Relaxed structures from a DFT study of the fcc Rh(111) / MnP-type PtSi(010) junction

They can include metastable forms and reference structures, such as a clean host or a free molecule. Learned potentials proposed many of the starting structures, and made any amorphous part.

The stack (Pt42Rh80Si42), relaxed in r2SCAN under constraints:
164
Lattice="5.4957 0 0 0 18.2368 0 0 0 36" pbc="T T F"
Rh 0 1.409 6.5
Rh 2.748 1.409 6.5
Rh 1.374 3.688 6.5
Rh 4.122 3.688 6.5
Rh 0 5.968 6.5
Rh 2.748 5.968 6.5
Rh 1.374 8.247 6.5
Rh 4.122 8.247 6.5
Rh 0 10.527 6.5
Rh 2.748 10.527 6.5
Rh 1.374 12.807 6.5
Rh 4.122 12.807 6.5
Rh 0 15.086 6.5
Rh 2.748 15.086 6.5
Rh 1.374 17.366 6.5
Rh 4.122 17.366 6.5
Rh 1.374 0.671 8.693
Rh 4.122 0.671 8.693
Rh 0 2.951 8.693
Rh 2.748 2.951 8.693
Rh 1.374 5.23 8.693
Rh 4.122 5.23 8.693
Rh 0 7.51 8.693
Rh 2.748 7.51 8.693
Rh 1.374 9.789 8.693
Rh 4.122 9.789 8.693
Rh 0 12.069 8.693
Rh 2.748 12.069 8.693
Rh 1.374 14.349 8.693
Rh 4.122 14.349 8.693
Rh 0 16.628 8.693
Rh 2.748 16.628 8.693
Rh 5.493 9.054 10.847
Rh 4.13 15.904 10.85
Rh 1.379 2.217 10.869
Rh 4.125 2.205 10.875
Rh 2.755 4.495 10.856
Rh 5.489 4.49 10.86
Rh 1.375 6.764 10.857
Rh 4.12 6.776 10.858
Rh 2.728 9.054 10.859
Rh 1.356 11.341 10.852
Rh 4.11 11.33 10.854
Rh 2.747 13.609 10.859
Rh 5.482 13.615 10.865
Rh 1.372 15.893 10.863
Rh 0.005 18.179 10.872
Rh 2.747 18.176 10.872
Rh 1.389 3.763 13.029
Rh 5.479 6.052 13.045
Rh 4.087 8.324 13.037
Rh 2.721 10.597 13.025
Rh 5.494 10.604 13.04
Rh 2.758 15.148 13.009
Rh 0.025 1.468 13.086
Rh 2.75 1.468 13.107
Rh 4.118 3.736 13.052
Rh 2.767 6.049 13.057
Rh 1.361 8.292 13.056
Rh 1.351 12.899 13.061
Rh 4.113 12.856 13.075
Rh 5.49 15.155 13.051
Rh 1.384 17.434 13.078
Rh 4.131 17.46 13.061
Rh 4.089 9.908 15.143
Rh 0.065 3.048 15.222
Rh 2.741 3.032 15.213
Rh 1.37 5.329 15.195
Rh 1.338 9.836 15.17
Rh 4.125 14.396 15.201
Rh 2.794 16.677 15.209
Rh 5.493 16.701 15.216
Rh 4.182 5.265 15.307
Rh 5.415 7.571 15.259
Rh 2.671 12.126 15.279
Rh 1.42 14.43 15.272
Rh 1.449 0.705 15.476
Rh 4.188 0.767 15.466
Rh 2.748 7.587 15.499
Rh 5.476 12.138 15.515
Si 2.915 5.873 17.139
Si 1.102 8.107 17.144
Si 0.175 13.87 17.147
Si 0.271 1.704 17.212
Si 3.835 11.636 17.179
Si 3.045 18.014 17.23
Pt 4.103 3.535 17.566
Pt 1.339 4.037 17.58
Pt 4.082 15.72 17.569
Pt 1.349 16.17 17.553
Pt 4.481 9.281 17.661
Pt 1.734 10.445 17.695
Pt 1.454 0.444 19.144
Pt 1.555 6.601 19.09
Pt 4.303 13.136 19.098
Pt 4.202 1.065 19.182
Si 2.446 2.747 19.186
Si 5.221 4.844 19.193
Si 2.641 8.852 19.219
Si 5.377 10.872 19.219
Si 2.48 14.89 19.194
Si 5.199 16.99 19.188
Pt 4.318 7.063 19.392
Pt 1.567 12.676 19.391
Si 0.496 1.77 20.966
Pt 4.252 3.44 21.046
Pt 1.503 4.124 21.005
Si 3.254 5.766 21.032
Si 0.572 7.841 20.976
Pt 4.345 9.553 21.047
Pt 1.598 10.18 21.036
Si 3.318 11.894 20.98
Si 0.507 13.972 21.033
Pt 4.251 15.612 21.011
Pt 1.504 16.302 21.03
Si 3.242 17.966 20.974
Pt 1.476 0.43 22.79
Pt 4.225 1.072 22.797
Si 2.484 2.761 22.806
Si 5.242 4.813 22.81
Pt 1.494 6.484 22.79
Pt 4.247 7.159 22.823
Si 2.513 8.831 22.829
Si 5.266 10.908 22.83
Pt 1.5 12.579 22.823
Pt 4.243 13.254 22.791
Si 2.492 14.928 22.806
Si 5.235 16.979 22.806
Si 0.529 1.775 24.609
Pt 4.289 3.448 24.609
Pt 1.541 4.134 24.609
Si 3.277 5.806 24.609
Si 0.529 7.854 24.609
Pt 4.289 9.527 24.609
Pt 1.541 10.212 24.609
Si 3.277 11.885 24.609
Si 0.529 13.933 24.609
Pt 4.289 15.606 24.609
Pt 1.541 16.291 24.609
Si 3.277 17.964 24.609
Pt 1.481 0.409 26.413
Pt 4.229 1.094 26.413
Si 2.492 2.767 26.413
Si 5.24 4.815 26.413
Pt 1.481 6.488 26.413
Pt 4.229 7.173 26.413
Si 2.492 8.846 26.413
Si 5.24 10.894 26.413
Pt 1.481 12.567 26.413
Pt 4.229 13.252 26.413
Si 2.492 14.925 26.413
Si 5.24 16.973 26.413
Si 0.529 1.775 28.217
Pt 4.289 3.448 28.217
Pt 1.541 4.134 28.217
Si 3.277 5.806 28.217
Si 0.529 7.854 28.217
Pt 4.289 9.527 28.217
Pt 1.541 10.212 28.217
Si 3.277 11.885 28.217
Si 0.529 13.933 28.217
Pt 4.289 15.606 28.217
Pt 1.541 16.291 28.217
Si 3.277 17.964 28.217

The stack (Pt42Rh80Si42), relaxed in r2SCAN under constraints:
164
Lattice="5.4957 0 0 0 18.2368 0 0 0 36" pbc="T T F"
Rh 0 1.409 6.5
Rh 2.748 1.409 6.5
Rh 1.374 3.688 6.5
Rh 4.122 3.688 6.5
Rh 0 5.968 6.5
Rh 2.748 5.968 6.5
Rh 1.374 8.247 6.5
Rh 4.122 8.247 6.5
Rh 0 10.527 6.5
Rh 2.748 10.527 6.5
Rh 1.374 12.807 6.5
Rh 4.122 12.807 6.5
Rh 0 15.086 6.5
Rh 2.748 15.086 6.5
Rh 1.374 17.366 6.5
Rh 4.122 17.366 6.5
Rh 1.374 0.671 8.693
Rh 4.122 0.671 8.693
Rh 0 2.951 8.693
Rh 2.748 2.951 8.693
Rh 1.374 5.23 8.693
Rh 4.122 5.23 8.693
Rh 0 7.51 8.693
Rh 2.748 7.51 8.693
Rh 1.374 9.789 8.693
Rh 4.122 9.789 8.693
Rh 0 12.069 8.693
Rh 2.748 12.069 8.693
Rh 1.374 14.349 8.693
Rh 4.122 14.349 8.693
Rh 0 16.628 8.693
Rh 2.748 16.628 8.693
Rh 4.119 2.216 10.847
Rh 2.756 9.066 10.85
Rh 1.354 2.216 10.858
Rh 2.736 4.491 10.854
Rh 5.478 4.503 10.852
Rh 1.373 6.77 10.859
Rh 4.108 6.776 10.865
Rh 5.493 9.055 10.863
Rh 1.373 11.337 10.873
Rh 4.127 11.341 10.872
Rh 0.005 13.615 10.869
Rh 2.751 13.603 10.876
Rh 1.381 15.893 10.856
Rh 4.115 15.888 10.86
Rh 0.002 18.162 10.857
Rh 2.746 18.174 10.858
Rh 2.713 1.485 13.037
Rh 1.347 3.759 13.024
Rh 4.121 3.765 13.04
Rh 1.385 8.309 13.01
Rh 0.015 15.162 13.029
Rh 4.105 17.45 13.045
Rh 5.483 1.454 13.056
Rh 2.739 6.017 13.075
Rh 5.472 6.06 13.061
Rh 4.115 8.316 13.051
Rh 0.01 10.595 13.078
Rh 2.757 10.621 13.061
Rh 1.375 12.867 13.107
Rh 4.146 12.867 13.086
Rh 2.744 15.134 13.053
Rh 1.394 17.448 13.058
Rh 2.716 3.07 15.142
Rh 5.46 2.998 15.169
Rh 2.751 7.557 15.201
Rh 1.419 9.839 15.21
Rh 4.119 9.862 15.216
Rh 1.366 14.431 15.213
Rh 4.186 14.447 15.223
Rh 5.492 16.728 15.196
Rh 4.042 0.732 15.257
Rh 1.298 5.288 15.276
Rh 0.045 7.591 15.273
Rh 2.807 16.663 15.309
Rh 1.375 0.749 15.503
Rh 4.103 5.299 15.518
Rh 0.074 12.104 15.475
Rh 2.813 12.166 15.467
Si 5.219 1.268 17.144
Si 1.545 17.273 17.144
Si 2.456 4.795 17.178
Si 4.3 7.03 17.152
Si 1.671 11.175 17.231
Si 4.392 13.103 17.212
Pt 2.706 8.878 17.569
Pt 5.468 9.331 17.552
Pt 2.728 14.93 17.565
Pt 5.459 15.438 17.58
Pt 3.099 2.439 17.659
Pt 0.352 3.607 17.694
Pt 2.922 6.296 19.099
Pt 0.076 11.842 19.142
Pt 0.173 18 19.09
Si 1.26 2.013 19.219
Si 3.996 4.031 19.219
Si 1.102 8.051 19.194
Si 3.822 10.151 19.187
Pt 2.825 12.462 19.183
Si 1.069 14.145 19.184
Si 3.843 16.241 19.193
Pt 2.936 0.222 19.388
Pt 0.185 5.838 19.388
Si 4.687 1.002 20.975
Pt 2.963 2.712 21.046
Pt 0.217 3.342 21.035
Si 1.937 5.054 20.979
Si 4.624 7.133 21.033
Pt 2.872 8.772 21.01
Pt 0.125 9.463 21.03
Si 1.863 11.127 20.974
Si 4.614 13.167 20.965
Pt 2.874 14.837 21.047
Pt 0.125 15.522 21.003
Si 1.876 17.162 21.032
Pt 2.868 0.32 22.822
Si 1.133 1.992 22.828
Si 3.885 4.068 22.829
Pt 0.12 5.74 22.822
Pt 2.863 6.414 22.79
Si 1.113 8.088 22.805
Si 3.856 10.139 22.805
Pt 0.097 11.828 22.789
Pt 2.846 12.469 22.797
Si 1.105 14.158 22.805
Si 3.863 16.211 22.81
Pt 0.115 17.882 22.788
Si 4.645 1.015 24.609
Pt 2.909 2.688 24.609
Pt 0.161 3.373 24.609
Si 1.898 5.046 24.609
Si 4.645 7.094 24.609
Pt 2.909 8.767 24.609
Pt 0.161 9.452 24.609
Si 1.898 11.125 24.609
Si 4.645 13.173 24.609
Pt 2.909 14.845 24.609
Pt 0.161 15.531 24.609
Si 1.898 17.204 24.609
Pt 2.849 0.333 26.412
Si 1.113 2.006 26.412
Si 3.86 4.054 26.412
Pt 0.101 5.727 26.412
Pt 2.849 6.412 26.412
Si 1.113 8.085 26.412
Si 3.86 10.133 26.412
Pt 0.101 11.806 26.412
Pt 2.849 12.491 26.412
Si 1.113 14.164 26.412
Si 3.86 16.212 26.412
Pt 0.101 17.885 26.412
Si 4.645 1.015 28.216
Pt 2.909 2.688 28.216
Pt 0.161 3.373 28.216
Si 1.898 5.046 28.216
Si 4.645 7.094 28.216
Pt 2.909 8.767 28.216
Pt 0.161 9.452 28.216
Si 1.898 11.125 28.216
Si 4.645 13.173 28.216
Pt 2.909 14.845 28.216
Pt 0.161 15.531 28.216
Si 1.898 17.204 28.216

The stack (Pt42Rh80Si42), relaxed in r2SCAN under constraints:
164
Lattice="5.4957 0 0 0 18.2368 0 0 0 36" pbc="T T F"
Rh 0 1.409 6.5
Rh 2.748 1.409 6.5
Rh 1.374 3.688 6.5
Rh 4.122 3.688 6.5
Rh 0 5.968 6.5
Rh 2.748 5.968 6.5
Rh 1.374 8.247 6.5
Rh 4.122 8.247 6.5
Rh 0 10.527 6.5
Rh 2.748 10.527 6.5
Rh 1.374 12.807 6.5
Rh 4.122 12.807 6.5
Rh 0 15.086 6.5
Rh 2.748 15.086 6.5
Rh 1.374 17.366 6.5
Rh 4.122 17.366 6.5
Rh 1.374 0.671 8.693
Rh 4.122 0.671 8.693
Rh 0 2.951 8.693
Rh 2.748 2.951 8.693
Rh 1.374 5.23 8.693
Rh 4.122 5.23 8.693
Rh 0 7.51 8.693
Rh 2.748 7.51 8.693
Rh 1.374 9.789 8.693
Rh 4.122 9.789 8.693
Rh 0 12.069 8.693
Rh 2.748 12.069 8.693
Rh 1.374 14.349 8.693
Rh 4.122 14.349 8.693
Rh 0 16.628 8.693
Rh 2.748 16.628 8.693
Rh 4.121 2.208 10.848
Rh 1.356 2.206 10.851
Rh 2.742 4.487 10.854
Rh 5.486 4.495 10.855
Rh 1.368 6.773 10.851
Rh 4.122 6.779 10.864
Rh 0 9.066 10.851
Rh 2.747 9.067 10.851
Rh 1.372 11.34 10.873
Rh 4.121 11.342 10.872
Rh 0.002 13.615 10.872
Rh 2.749 13.605 10.877
Rh 1.378 15.893 10.859
Rh 4.113 15.889 10.861
Rh 0 18.161 10.861
Rh 2.745 18.173 10.862
Rh 2.713 1.484 13.044
Rh 1.354 3.76 13.032
Rh 4.119 3.758 13.043
Rh 2.742 6.037 13.018
Rh 1.351 8.301 13.013
Rh 4.142 8.32 13.04
Rh 0.009 15.162 13.033
Rh 4.103 17.444 13.046
Rh 5.487 1.456 13.068
Rh 5.494 6.053 13.071
Rh 0.004 10.606 13.075
Rh 2.751 10.617 13.061
Rh 1.371 12.866 13.111
Rh 4.137 12.867 13.093
Rh 2.739 15.135 13.057
Rh 1.393 17.45 13.066
Rh 2.722 3.033 15.145
Rh 2.751 7.638 15.12
Rh 5.482 2.989 15.194
Rh 1.397 9.857 15.217
Rh 4.107 9.871 15.22
Rh 1.349 14.433 15.211
Rh 4.172 14.451 15.227
Rh 5.486 16.728 15.199
Rh 4.045 0.722 15.257
Rh 1.401 5.264 15.341
Rh 4.111 5.265 15.312
Rh 2.787 16.666 15.325
Rh 5.487 7.632 15.416
Rh 0.057 12.118 15.489
Rh 2.792 12.174 15.488
Rh 1.371 0.745 15.563
Si 0.005 5.931 17.036
Si 2.795 6.273 16.951
Si 5.131 1.263 17.181
Si 4.366 13.098 17.229
Si 1.527 17.264 17.187
Si 1.648 11.151 17.25
Pt 2.921 2.39 17.63
Pt 2.678 8.839 17.561
Pt 5.432 9.411 17.554
Pt 2.678 14.902 17.567
Pt 5.413 15.438 17.581
Pt 0.158 3.534 17.798
Si 3.723 4.059 19.132
Pt 0.079 17.963 19.119
Si 1.174 1.983 19.234
Si 0.998 8.082 19.196
Si 3.758 10.118 19.174
Pt 5.494 11.85 19.186
Pt 2.749 12.435 19.174
Si 1.003 14.142 19.195
Si 3.775 16.215 19.195
Pt 2.823 6.372 19.325
Pt 2.836 0.187 19.384
Pt 0.076 5.825 19.421
Si 4.588 0.994 20.978
Pt 2.847 2.687 21.047
Pt 0.088 3.321 21.023
Si 1.835 5.003 21.02
Pt 2.775 8.802 21.049
Pt 0.034 9.477 21.037
Si 1.789 11.134 20.988
Si 4.533 13.165 20.985
Pt 2.791 14.826 21.043
Pt 0.042 15.512 21.025
Si 1.792 17.151 21.049
Si 4.539 7.172 21.05
Pt 2.77 0.312 22.836
Si 1.032 1.994 22.824
Si 3.79 4.053 22.826
Pt 0.016 5.741 22.809
Pt 2.76 6.407 22.819
Si 1.015 8.093 22.82
Si 3.767 10.15 22.829
Pt 0.013 11.826 22.806
Pt 2.761 12.477 22.81
Si 1.017 14.156 22.821
Si 3.771 16.205 22.817
Pt 0.018 17.881 22.799
Si 4.552 1.012 24.619
Pt 2.815 2.685 24.619
Pt 0.068 3.371 24.619
Si 1.804 5.044 24.619
Si 4.552 7.091 24.619
Pt 2.815 8.764 24.619
Pt 0.068 9.45 24.619
Si 1.804 11.122 24.619
Si 4.552 13.17 24.619
Pt 2.815 14.843 24.619
Pt 0.068 15.528 24.619
Si 1.804 17.201 24.619
Pt 2.755 0.331 26.422
Si 1.019 2.004 26.422
Si 3.767 4.052 26.422
Pt 0.007 5.725 26.422
Pt 2.755 6.41 26.422
Si 1.019 8.083 26.422
Si 3.767 10.131 26.422
Pt 0.007 11.804 26.422
Pt 2.755 12.489 26.422
Si 1.019 14.162 26.422
Si 3.767 16.21 26.422
Pt 0.007 17.883 26.422
Si 4.552 1.012 28.226
Pt 2.815 2.685 28.226
Pt 0.068 3.371 28.226
Si 1.804 5.044 28.226
Si 4.552 7.091 28.226
Pt 2.815 8.764 28.226
Pt 0.068 9.45 28.226
Si 1.804 11.122 28.226
Si 4.552 13.17 28.226
Pt 2.815 14.843 28.226
Pt 0.068 15.528 28.226
Si 1.804 17.201 28.226

The stack (Pt43Rh80Si43), relaxed in r2SCAN under constraints:
166
Lattice="5.4957 0 0 0 18.2368 0 0 0 36" pbc="T T F"
Rh 0 1.409 6.5
Rh 2.748 1.409 6.5
Rh 1.374 3.688 6.5
Rh 4.122 3.688 6.5
Rh 0 5.968 6.5
Rh 2.748 5.968 6.5
Rh 1.374 8.247 6.5
Rh 4.122 8.247 6.5
Rh 0 10.527 6.5
Rh 2.748 10.527 6.5
Rh 1.374 12.807 6.5
Rh 4.122 12.807 6.5
Rh 0 15.086 6.5
Rh 2.748 15.086 6.5
Rh 1.374 17.366 6.5
Rh 4.122 17.366 6.5
Rh 1.374 0.671 8.693
Rh 4.122 0.671 8.693
Rh 0 2.951 8.693
Rh 2.748 2.951 8.693
Rh 1.374 5.23 8.693
Rh 4.122 5.23 8.693
Rh 0 7.51 8.693
Rh 2.748 7.51 8.693
Rh 1.374 9.789 8.693
Rh 4.122 9.789 8.693
Rh 0 12.069 8.693
Rh 2.748 12.069 8.693
Rh 1.374 14.349 8.693
Rh 4.122 14.349 8.693
Rh 0 16.628 8.693
Rh 2.748 16.628 8.693
Rh 1.367 2.217 10.841
Rh 4.124 2.221 10.847
Rh 1.371 6.783 10.85
Rh 2.737 18.17 10.844
Rh 2.748 4.497 10.857
Rh 5.49 4.497 10.867
Rh 4.126 6.785 10.854
Rh 2.748 9.066 10.858
Rh 5.484 9.064 10.857
Rh 1.366 11.336 10.883
Rh 4.117 11.34 10.884
Rh 0.002 13.61 10.877
Rh 2.745 13.599 10.875
Rh 1.373 15.884 10.863
Rh 4.114 15.878 10.863
Rh 5.492 18.166 10.853
Rh 0.004 1.481 13.039
Rh 2.714 1.479 13.009
Rh 1.375 3.753 13.029
Rh 2.764 6.062 13.014
Rh 1.335 8.316 13.022
Rh 1.365 17.435 13.044
Rh 4.113 17.438 12.996
Rh 4.122 3.768 13.069
Rh 5.488 6.055 13.054
Rh 4.129 8.321 13.062
Rh 2.746 10.608 13.081
Rh 5.494 10.603 13.093
Rh 1.37 12.863 13.125
Rh 4.128 12.866 13.1
Rh 0.006 15.142 13.06
Rh 2.733 15.125 13.061
Rh 4.064 0.74 15.121
Rh 2.754 2.999 15.226
Rh 1.452 5.288 15.179
Rh 2.74 7.61 15.178
Rh 1.382 9.85 15.237
Rh 4.122 9.862 15.246
Rh 2.745 16.646 15.193
Rh 0.006 3.032 15.274
Rh 1.368 14.419 15.259
Rh 4.142 14.42 15.271
Rh 5.443 16.692 15.254
Rh 1.368 0.739 15.404
Rh 4.099 5.294 15.418
Rh 0.065 7.57 15.472
Rh 0.042 12.108 15.516
Rh 2.793 12.139 15.506
Si 5.272 1.277 17.059
Si 2.599 4.579 17.146
Si 0.256 5.584 17.051
Si 3.93 7.185 17.116
Si 1.411 17.275 17.105
Si 1.538 11.269 17.269
Si 4.336 13.053 17.279
Pt 3.768 17.641 17.452
Pt 2.581 9.038 17.65
Pt 5.38 9.361 17.663
Pt 0.015 15.314 17.679
Pt 2.764 14.876 17.756
Pt 3.111 2.377 17.917
Pt 0.359 3.351 18.021
Pt 2.954 6.221 19.181
Si 1.097 8.053 19.31
Si 3.791 10.114 19.346
Pt 0.067 11.793 19.309
Pt 2.821 12.415 19.316
Si 1.064 14.086 19.348
Si 3.915 16.161 19.424
Pt 0.345 17.8 19.371
Si 1.305 1.801 19.496
Si 3.969 3.976 19.461
Pt 0.228 5.773 19.525
Pt 3.046 0.263 19.903
Si 1.988 5.018 21.14
Si 1.853 11.08 21.119
Si 4.609 13.07 21.146
Si 4.834 0.968 21.226
Pt 0.268 3.278 21.209
Si 4.618 7.07 21.17
Pt 2.879 8.722 21.163
Pt 0.131 9.392 21.199
Pt 2.863 14.755 21.211
Pt 0.112 15.392 21.236
Si 1.839 17.04 21.246
Pt 3.015 2.709 21.35
Pt 2.903 0.222 22.998
Si 1.172 1.932 23.035
Pt 0.156 5.695 22.994
Pt 2.892 6.375 22.97
Si 1.128 8.037 22.978
Si 3.865 10.057 22.985
Pt 0.109 11.742 22.982
Pt 2.859 12.385 22.961
Si 1.126 14.063 23.017
Si 3.878 16.119 23.003
Pt 0.149 17.795 23.035
Si 3.921 4.051 23.073
Si 4.67 0.945 24.803
Pt 2.934 2.618 24.803
Pt 0.186 3.304 24.803
Si 1.922 4.976 24.803
Si 4.67 7.024 24.803
Pt 2.934 8.697 24.803
Pt 0.186 9.382 24.803
Si 1.922 11.055 24.803
Si 4.67 13.103 24.803
Pt 2.934 14.776 24.803
Pt 0.186 15.461 24.803
Si 1.922 17.134 24.803
Pt 2.874 0.264 26.607
Si 1.137 1.937 26.607
Si 3.885 3.985 26.607
Pt 0.126 5.658 26.607
Pt 2.874 6.343 26.607
Si 1.137 8.016 26.607
Si 3.885 10.064 26.607
Pt 0.126 11.737 26.607
Pt 2.874 12.422 26.607
Si 1.137 14.095 26.607
Si 3.885 16.143 26.607
Pt 0.126 17.816 26.607
Si 4.67 0.945 28.41
Pt 2.934 2.618 28.41
Pt 0.186 3.304 28.41
Si 1.922 4.976 28.41
Si 4.67 7.024 28.41
Pt 2.934 8.697 28.41
Pt 0.186 9.382 28.41
Si 1.922 11.055 28.41
Si 4.67 13.103 28.41
Pt 2.934 14.776 28.41
Pt 0.186 15.461 28.41
Si 1.922 17.134 28.41

The stack (Pt43Rh80Si43), relaxed in r2SCAN under constraints:
166
Lattice="5.4957 0 0 0 18.2368 0 0 0 36" pbc="T T F"
Rh 0 1.409 6.5
Rh 2.748 1.409 6.5
Rh 1.374 3.688 6.5
Rh 4.122 3.688 6.5
Rh 0 5.968 6.5
Rh 2.748 5.968 6.5
Rh 1.374 8.247 6.5
Rh 4.122 8.247 6.5
Rh 0 10.527 6.5
Rh 2.748 10.527 6.5
Rh 1.374 12.807 6.5
Rh 4.122 12.807 6.5
Rh 0 15.086 6.5
Rh 2.748 15.086 6.5
Rh 1.374 17.366 6.5
Rh 4.122 17.366 6.5
Rh 1.374 0.671 8.693
Rh 4.122 0.671 8.693
Rh 0 2.951 8.693
Rh 2.748 2.951 8.693
Rh 1.374 5.23 8.693
Rh 4.122 5.23 8.693
Rh 0 7.51 8.693
Rh 2.748 7.51 8.693
Rh 1.374 9.789 8.693
Rh 4.122 9.789 8.693
Rh 0 12.069 8.693
Rh 2.748 12.069 8.693
Rh 1.374 14.349 8.693
Rh 4.122 14.349 8.693
Rh 0 16.628 8.693
Rh 2.748 16.628 8.693
Rh 1.378 2.217 10.841
Rh 2.745 4.512 10.843
Rh 1.361 15.891 10.845
Rh 4.121 15.893 10.846
Rh 2.738 18.167 10.847
Rh 4.11 2.224 10.859
Rh 5.49 4.502 10.855
Rh 1.373 6.775 10.885
Rh 4.124 6.779 10.889
Rh 0.005 9.048 10.865
Rh 2.75 9.038 10.876
Rh 1.379 11.329 10.862
Rh 4.111 11.326 10.874
Rh 2.744 13.613 10.862
Rh 5.49 13.605 10.863
Rh 5.481 18.177 10.855
Rh 2.746 1.475 13.037
Rh 5.476 1.495 13.014
Rh 1.38 3.766 12.991
Rh 0.012 10.583 13.032
Rh 1.374 12.877 13.044
Rh 2.735 15.15 13.042
Rh 5.481 15.144 13.045
Rh 1.367 17.426 13.02
Rh 4.111 17.433 13.032
Rh 4.105 3.767 13.055
Rh 0.009 6.037 13.1
Rh 2.758 6.06 13.093
Rh 1.381 8.307 13.117
Rh 4.137 8.308 13.105
Rh 2.746 10.578 13.078
Rh 4.109 12.888 13.054
Rh 1.331 0.712 15.156
Rh 0.007 3.046 15.167
Rh 2.733 3.015 15.235
Rh 1.361 9.851 15.238
Rh 5.472 12.124 15.238
Rh 2.719 16.732 15.19
Rh 5.482 16.723 15.215
Rh 1.405 5.292 15.25
Rh 4.137 5.31 15.265
Rh 4.195 9.853 15.251
Rh 1.375 14.437 15.32
Rh 4.106 0.747 15.37
Rh 2.769 12.078 15.366
Rh 4.054 14.46 15.394
Rh 0.084 7.55 15.471
Rh 2.816 7.612 15.567
Si 1.404 12.798 17.04
Si 2.656 0.197 17.121
Si 4.213 2.425 17.096
Si 0.006 15.162 17.083
Si 4.049 12.916 17.152
Si 1.656 6.59 17.286
Si 4.444 8.463 17.264
Pt 1.063 2.075 17.431
Pt 2.792 4.38 17.654
Pt 0.051 4.749 17.734
Pt 2.762 10.151 17.654
Pt 0 10.906 17.714
Pt 3.301 16.173 17.801
Pt 0.565 17.323 17.86
Pt 0.392 13.574 19.085
Pt 0.116 7.269 19.164
Pt 3.157 1.663 19.261
Si 3.879 5.545 19.343
Si 1.127 9.518 19.3
Si 1.258 3.453 19.413
Pt 2.874 7.83 19.438
Si 3.838 11.424 19.414
Pt 3.159 13.752 19.417
Si 1.472 15.71 19.364
Si 4.172 17.677 19.401
Pt 0.37 1.092 19.861
Pt 0.181 4.86 21.149
Si 4.688 8.517 21.092
Pt 0.208 10.869 21.104
Si 1.94 12.558 21.13
Si 4.85 14.57 21.103
Si 2.172 0.371 21.192
Si 4.655 2.534 21.207
Pt 2.931 4.17 21.208
Si 1.934 6.511 21.175
Pt 3.13 16.28 21.173
Pt 2.948 10.187 21.314
Pt 0.376 16.885 21.296
Pt 0.182 7.203 22.91
Pt 0.232 13.214 22.94
Pt 0.233 1.133 22.974
Pt 2.976 1.783 23.005
Si 1.204 3.469 22.966
Si 3.952 5.517 22.991
Pt 2.933 7.836 23.019
Si 1.169 9.526 22.97
Si 3.967 11.581 22.997
Pt 2.991 13.907 22.96
Si 1.25 15.542 23.04
Si 4.013 17.654 23.007
Si 2.001 0.404 24.783
Si 4.749 2.452 24.783
Pt 3.012 4.125 24.783
Pt 0.265 4.81 24.783
Si 2.001 6.483 24.783
Si 4.749 8.531 24.783
Pt 3.012 10.204 24.783
Pt 0.265 10.889 24.783
Si 2.001 12.562 24.783
Si 4.749 14.61 24.783
Pt 3.012 16.283 24.783
Pt 0.265 16.968 24.783
Pt 0.204 1.085 26.586
Pt 2.952 1.771 26.586
Si 1.216 3.444 26.586
Si 3.964 5.492 26.586
Pt 0.204 7.164 26.586
Pt 2.952 7.85 26.586
Si 1.216 9.523 26.586
Si 3.964 11.57 26.586
Pt 0.204 13.243 26.586
Pt 2.952 13.929 26.586
Si 1.216 15.601 26.586
Si 3.964 17.649 26.586
Si 2.001 0.404 28.39
Si 4.749 2.452 28.39
Pt 3.012 4.125 28.39
Pt 0.265 4.81 28.39
Si 2.001 6.483 28.39
Si 4.749 8.531 28.39
Pt 3.012 10.204 28.39
Pt 0.265 10.889 28.39
Si 2.001 12.562 28.39
Si 4.749 14.61 28.39
Pt 3.012 16.283 28.39
Pt 0.265 16.968 28.39
